Relaxed structures: Pnma SrZrO3(010) on F-43m InP(100)

1 cell of SrZrO3(010) on 2 of InP(100), with [100] along [001]; the film is strained by +1.8% and +1.0% in the plane and −0.7% along its normal. The learned potential PET-MAD placed the film on the substrate, for up to three pairs of terminations. DFT then relaxed up to 6 Å on each side of the interface, with the rest of the substrate held and the rest of the film rigid, and the same atoms of each slab alone.

The interface (16 In, 30 O, 16 P, 10 Sr and 10 Zr atoms), relaxed in r2SCAN+rVV10:
82
Lattice="4.162 4.162 0 -4.162 4.162 0 0 0 56" pbc="T T F"
In -0.001 0.005 6.977
P 0.001 2.387 7.185
P 0.001 5.946 7.183
In -2.08 6.242 8.738
In 2.078 6.242 8.738
P -2.088 4.161 10.226
P 2.088 4.16 10.226
In 0 0 11.689
In 0 4.162 11.689
P 0 2.081 13.161
P 0 6.243 13.161
In -2.081 2.081 14.632
In 2.081 2.081 14.632
P -2.081 4.162 16.104
P 2.081 4.162 16.104
In 0 0 17.575
In 0 4.162 17.575
P 0 2.081 19.047
P 0 6.243 19.047
In -2.081 2.081 20.518
In 2.081 2.081 20.518
P -2.081 4.162 21.99
P 2.081 4.162 21.99
In 0 0 23.461
In 0 4.162 23.461
P -0.004 2.096 24.931
P 0.005 6.229 24.931
In -2.081 2.082 26.42
In 2.082 2.081 26.402
P -2.39 4.172 27.922
P 2.391 4.154 27.922
In 0.001 4.164 28.416
O 0.004 4.195 30.522
O -2.054 2.099 30.872
Zr -2.143 4.168 30.875
Zr 2.155 4.204 30.873
O 2.082 2.099 31.071
O 0.005 0.012 31.276
Sr 0.053 2.176 32.748
O -1.676 4.04 32.824
O 1.649 4.301 32.818
Sr -0.027 6.21 32.759
O -0.005 0.299 34.531
O -1.807 6.271 34.608
Zr 2.061 4.148 34.864
Zr -2.118 4.183 34.862
O 1.821 6.269 35.098
O -0.005 3.939 35.208
Sr -0.152 2.003 36.884
O 2.459 3.947 36.883
O -2.312 4.581 36.883
Sr -0.112 6.127 36.883
O -0.009 3.904 38.613
O 1.793 6.267 38.603
Zr -2.089 4.188 38.919
Zr 2.074 4.188 38.919
O -0.007 0.309 39.225
O -1.809 6.27 39.233
Sr 0.137 2.21 40.955
O -1.866 3.794 40.955
O 1.688 4.427 40.955
Sr 0.095 6.407 40.955
O -0.006 0.309 42.685
O -1.806 6.27 42.677
Zr -2.088 4.188 42.991
Zr 2.074 4.188 42.992
O -0.008 3.905 43.297
O 1.794 6.267 43.308
Sr -0.147 1.993 44.991
O 2.469 3.957 45.012
O -2.314 4.587 45.012
Sr -0.123 6.129 44.993
O -0.017 3.826 46.776
O 1.715 6.259 46.775
Zr -2.079 4.219 47.094
Zr 2.105 4.197 47.094
O -0.008 0.384 47.362
O -1.73 6.267 47.364
Sr 0.075 2.38 48.896
Sr 0.267 6.349 48.897
O -1.931 3.749 49.068
O 1.632 4.343 49.067

The strained slab of Pnma SrZrO3(010) alone (30 O, 10 Sr and 10 Zr atoms), relaxed in r2SCAN+rVV10:
50
Lattice="4.162 4.162 0 -4.162 4.162 0 0 0 32" pbc="T T F"
O -0.008 4.149 6.796
O 2.03 6.271 6.776
Zr -2.037 4.154 7.039
Zr 2.039 4.245 7.039
O -0.011 0.058 7.25
O 2.103 2.107 7.251
Sr 0.066 2.111 8.838
Sr -0.005 6.345 8.836
O -1.827 3.857 8.971
O 1.756 4.47 8.971
O -0.006 0.266 10.692
O -1.854 6.273 10.68
Zr -2.115 4.178 11.022
Zr 2.06 4.165 11.022
O -0.008 3.967 11.334
O 1.85 6.272 11.344
Sr -0.152 2.009 13.034
O 2.46 3.953 13.033
O -2.311 4.587 13.034
Sr -0.111 6.133 13.033
O -0.009 3.91 14.764
O 1.793 6.273 14.754
Zr -2.089 4.194 15.07
Zr 2.074 4.194 15.07
O -0.006 0.315 15.376
O -1.808 6.276 15.384
Sr 0.137 2.216 17.106
O -1.866 3.8 17.106
O 1.688 4.433 17.106
Sr 0.095 6.413 17.106
O -0.005 0.315 18.835
O -1.806 6.276 18.828
Zr -2.088 4.194 19.142
Zr 2.074 4.194 19.142
O -0.008 3.911 19.448
O 1.795 6.273 19.458
Sr -0.146 1.999 21.142
Sr -0.123 6.135 21.143
O 2.469 3.962 21.163
O -2.313 4.593 21.162
O -0.017 3.832 22.927
O 1.715 6.265 22.925
Zr -2.079 4.224 23.244
Zr 2.106 4.203 23.244
O -0.008 0.39 23.512
O -1.73 6.273 23.514
Sr 0.076 2.386 25.047
Sr 0.267 6.355 25.047
O -1.931 3.755 25.219
O 1.632 4.349 25.218

The interface (16 In, 30 O, 16 P, 10 Sr and 10 Zr atoms), relaxed in r2SCAN+rVV10:
82
Lattice="4.162 4.162 0 -4.162 4.162 0 0 0 56" pbc="T T F"
In -0.001 0.005 6.943
P 0.001 5.946 7.148
P 0.001 2.387 7.15
In -2.08 6.242 8.703
In 2.078 6.242 8.704
P -2.088 4.161 10.191
P 2.088 4.16 10.192
In 0 0 11.655
In 0 4.162 11.655
P 0 2.081 13.126
P 0 6.243 13.126
In -2.081 2.081 14.598
In 2.081 2.081 14.598
P -2.081 4.162 16.069
P 2.081 4.162 16.069
In 0 0 17.541
In 0 4.162 17.541
P 0 2.081 19.012
P 0 6.243 19.012
In -2.081 2.081 20.484
In 2.081 2.081 20.484
P -2.081 4.162 21.955
P 2.081 4.162 21.955
In 0 0 23.427
In 0 4.162 23.427
P -0.013 2.096 24.91
P 0.012 6.239 24.881
In -2.055 6.214 26.346
In 2.053 6.222 26.397
P 2.358 4.134 27.925
P -2.375 4.192 27.894
In -0.011 3.962 28.5
O -0.236 3.485 30.566
O 0.221 6.854 30.73
Sr -1.878 5.597 30.768
Sr 2.276 5.605 30.756
O 0.354 1.222 32.321
O 2.139 3.621 32.357
Zr 0.081 7.466 32.609
Zr 0.083 3.332 32.673
O -2 2.993 32.921
O -0.262 5.346 33.026
O 0.459 3.031 34.683
Sr -2.124 5.224 34.727
Sr 2.026 5.268 34.706
O -0.153 7.84 34.702
O -2.009 2.998 36.416
O -0.208 5.361 36.406
Zr 0.074 3.282 36.721
Zr 0.073 7.444 36.722
O 0.353 1.202 37.036
O 2.155 3.565 37.028
O -0.312 3.521 38.758
Sr -1.905 5.501 38.758
Sr 2.298 5.466 38.758
O 0.296 7.05 38.758
O 0.356 1.202 40.48
O 2.156 3.565 40.487
Zr 0.073 3.282 40.794
Zr 0.073 7.444 40.794
O -2.008 2.999 41.1
O -0.206 5.361 41.11
O 0.459 3.041 42.83
Sr -2.112 5.221 42.83
Sr 2.01 5.259 42.831
O -0.15 7.837 42.83
O -2.009 2.998 44.56
O -0.208 5.361 44.551
Zr 0.057 3.25 44.845
Zr 0.041 7.43 44.846
O 0.358 1.198 45.177
O 2.154 3.569 45.164
O -0.243 3.54 46.894
O 0.317 7.106 46.893
Sr -1.994 5.43 47.032
Sr 2.22 5.376 47.03
O 0.105 1.191 48.622
O 2.151 3.309 48.625
Zr 0.04 3.331 48.828
Zr 0.121 7.407 48.828
O -2.01 3.228 49.056
O 0.025 5.355 49.078

The strained slab of Pnma SrZrO3(010) alone (30 O, 10 Sr and 10 Zr atoms), relaxed in r2SCAN+rVV10:
50
Lattice="4.162 4.162 0 -4.162 4.162 0 0 0 32" pbc="T T F"
O -0.365 3.484 6.785
O 0.229 7.053 6.785
Sr -1.736 5.488 6.963
Sr 2.233 5.682 6.964
O 0.438 1.246 8.493
O 2.153 3.693 8.495
Zr 0.104 3.338 8.759
Zr 0.082 7.522 8.758
O -2.019 2.969 9.073
O -0.286 5.398 9.073
O 0.454 3.089 10.832
O -0.161 7.876 10.832
Sr -2.123 5.267 10.861
Sr 2.012 5.296 10.863
O -0.212 5.404 12.545
O -2.014 3.041 12.555
Zr 0.069 3.325 12.86
Zr 0.068 7.487 12.861
O 0.348 1.245 13.175
O 2.15 3.608 13.167
O -0.317 3.564 14.897
Sr -1.91 5.544 14.897
Sr 2.293 5.509 14.897
O 0.291 7.093 14.896
O 0.351 1.245 16.619
O 2.151 3.608 16.626
Zr 0.069 3.325 16.933
Zr 0.068 7.487 16.933
O -2.013 3.042 17.239
O -0.211 5.404 17.249
O 0.454 3.084 18.969
Sr -2.117 5.264 18.969
Sr 2.005 5.302 18.97
O -0.155 7.88 18.969
O -2.014 3.041 20.7
O -0.212 5.404 20.69
Zr 0.052 3.293 20.984
Zr 0.036 7.473 20.985
O 0.353 1.241 21.316
O 2.149 3.612 21.303
O -0.248 3.583 23.033
O 0.312 7.149 23.032
Sr 2.215 5.419 23.169
Sr -1.999 5.473 23.171
O 0.1 1.234 24.761
O 2.146 3.352 24.764
Zr 0.035 3.374 24.968
Zr 0.116 7.449 24.967
O -2.015 3.271 25.195
O 0.021 5.398 25.216

The interface (16 In, 30 O, 16 P, 10 Sr and 10 Zr atoms), relaxed in r2SCAN+rVV10:
82
Lattice="4.162 4.162 0 -4.162 4.162 0 0 0 57.6" pbc="T T F"
P 0.004 6.188 7.056
In -1.606 6.25 8.878
In 1.603 6.253 8.888
P -2.086 4.17 10.289
P 2.081 4.167 10.286
In -0.003 0.025 11.785
In -0.002 4.137 11.78
P 0 2.081 13.249
P 0 6.243 13.249
In -2.081 2.081 14.721
In 2.081 2.081 14.721
P -2.081 4.162 16.192
P 2.081 4.162 16.192
In 0 0 17.663
In 0 4.162 17.663
P 0 2.081 19.135
P 0 6.243 19.135
In -2.081 2.081 20.607
In 2.081 2.081 20.607
P -2.081 4.162 22.078
P 2.081 4.162 22.078
In 0 0 23.549
In 0 4.162 23.549
P 0 2.081 25.021
P 0 6.243 25.021
In -2.046 2.088 26.5
In 2.049 2.082 26.507
P -2.077 4.161 27.982
P 2.079 4.172 27.974
In 0.006 4.583 29.461
In -0.01 7.948 29.455
P 0.205 2.099 30.553
O 2.257 4.174 32.239
Zr -2.022 2.076 32.327
O 0.163 2.099 32.255
Zr -1.797 6.276 32.309
O -1.909 4.173 32.486
O 0.173 6.258 32.85
Sr 0.155 4.101 34.247
O -1.574 1.92 34.282
O 1.886 2.237 34.278
Sr -3.929 4.274 34.257
O 0.165 6.578 36.047
O -1.623 4.186 36.062
Zr -1.954 2.096 36.33
Zr -1.918 6.23 36.326
O 0.165 1.839 36.634
O 1.966 4.185 36.566
O -2.139 2.493 38.349
Sr 0.06 4.039 38.349
O -1.53 6.021 38.349
Sr 0.02 8.239 38.35
O 0.163 1.816 40.08
O 1.965 4.179 40.07
Zr -1.917 2.1 40.386
Zr -1.916 6.262 40.385
O -1.636 4.182 40.7
O 0.166 6.546 40.692
O -1.694 1.706 42.422
O 1.86 2.339 42.422
Sr -3.853 4.284 42.422
Sr 0.267 4.319 42.422
O -1.634 4.182 44.144
O 0.167 6.545 44.151
Zr -1.916 2.1 44.458
Zr -1.916 6.262 44.458
O 0.164 1.817 44.764
O 1.967 4.179 44.774
O -2.142 2.499 46.478
Sr 0.049 4.041 46.459
O -1.521 6.031 46.479
Sr 0.026 8.229 46.458
O 0.155 1.738 48.243
O 1.887 4.171 48.241
Zr -1.907 2.131 48.56
Zr -1.885 6.271 48.56
O -1.558 4.179 48.83
O 0.164 6.62 48.828
Sr 0.248 0.292 50.363
Sr 0.439 4.261 50.363
O 1.804 2.255 50.534
O 2.403 5.823 50.535
